Relaxed crystal structures

Pb2S5 (P1), relaxed in r2SCAN+rVV10:
{"group": "P1", "cell": {"a": 5.1, "b": 5.795, "c": 6.047, "alpha": 94.96, "beta": 94.85, "gamma": 104.75}, "sites": [["Pb", "1a", 0, 0, 0], ["Pb", "1a", 0.2335, 0.4993, 0.4728], ["S", "1a", -0.0104, -0.0461, 0.5137], ["S", "1a", 0.1772, 0.5732, 0.9951], ["S", "1a", 0.5606, 0.5735, 0.8983], ["S", "1a", 0.5891, 0.2354, 0.2703], ["S", "1a", 0.6038, 1.0117, 0.522]]}

Pb2Te5 (P1), relaxed in r2SCAN+rVV10:
{"group": "P1", "cell": {"a": 6.04, "b": 6.514, "c": 6.589, "alpha": 96.7, "beta": 94.62, "gamma": 108.11}, "sites": [["Pb", "1a", 0, 0, 0], ["Pb", "1a", 0.2078, 0.4765, 0.4499], ["Te", "1a", -0.0362, -0.0648, 0.4742], ["Te", "1a", 0.0925, 0.5523, 0.9729], ["Te", "1a", 0.5334, 0.5522, 0.8766], ["Te", "1a", 0.5347, 0.251, 0.2199], ["Te", "1a", 0.5381, 0.9936, 0.5513]]}

Sn2Se5 (P1), relaxed in r2SCAN+rVV10:
{"group": "P1", "cell": {"a": 5.392, "b": 5.872, "c": 6.211, "alpha": 97.29, "beta": 95.18, "gamma": 105.36}, "sites": [["Sn", "1a", 0, 0, 0], ["Sn", "1a", 0.2322, 0.5024, 0.4462], ["Se", "1a", 0.03, -0.038, 0.5568], ["Se", "1a", 0.1363, 0.5724, 0.9899], ["Se", "1a", 0.5449, 0.585, 0.8704], ["Se", "1a", 0.5677, 0.244, 0.2418], ["Se", "1a", 0.5575, 0.999, 0.5209]]}

Sn2Te5 (P1), relaxed in r2SCAN+rVV10:
{"group": "P1", "cell": {"a": 6.032, "b": 6.629, "c": 6.301, "alpha": 98.97, "beta": 95.99, "gamma": 107.02}, "sites": [["Sn", "1a", 0, 0, 0], ["Sn", "1a", 0.2161, 0.4794, 0.4394], ["Te", "1a", 0.0051, 0.0008, 0.5236], ["Te", "1a", 0.0422, 0.5693, 0.9213], ["Te", "1a", 0.523, 0.5809, 0.8733], ["Te", "1a", 0.5179, 0.2474, 0.1795], ["Te", "1a", 0.5111, 0.9748, 0.4961]]}
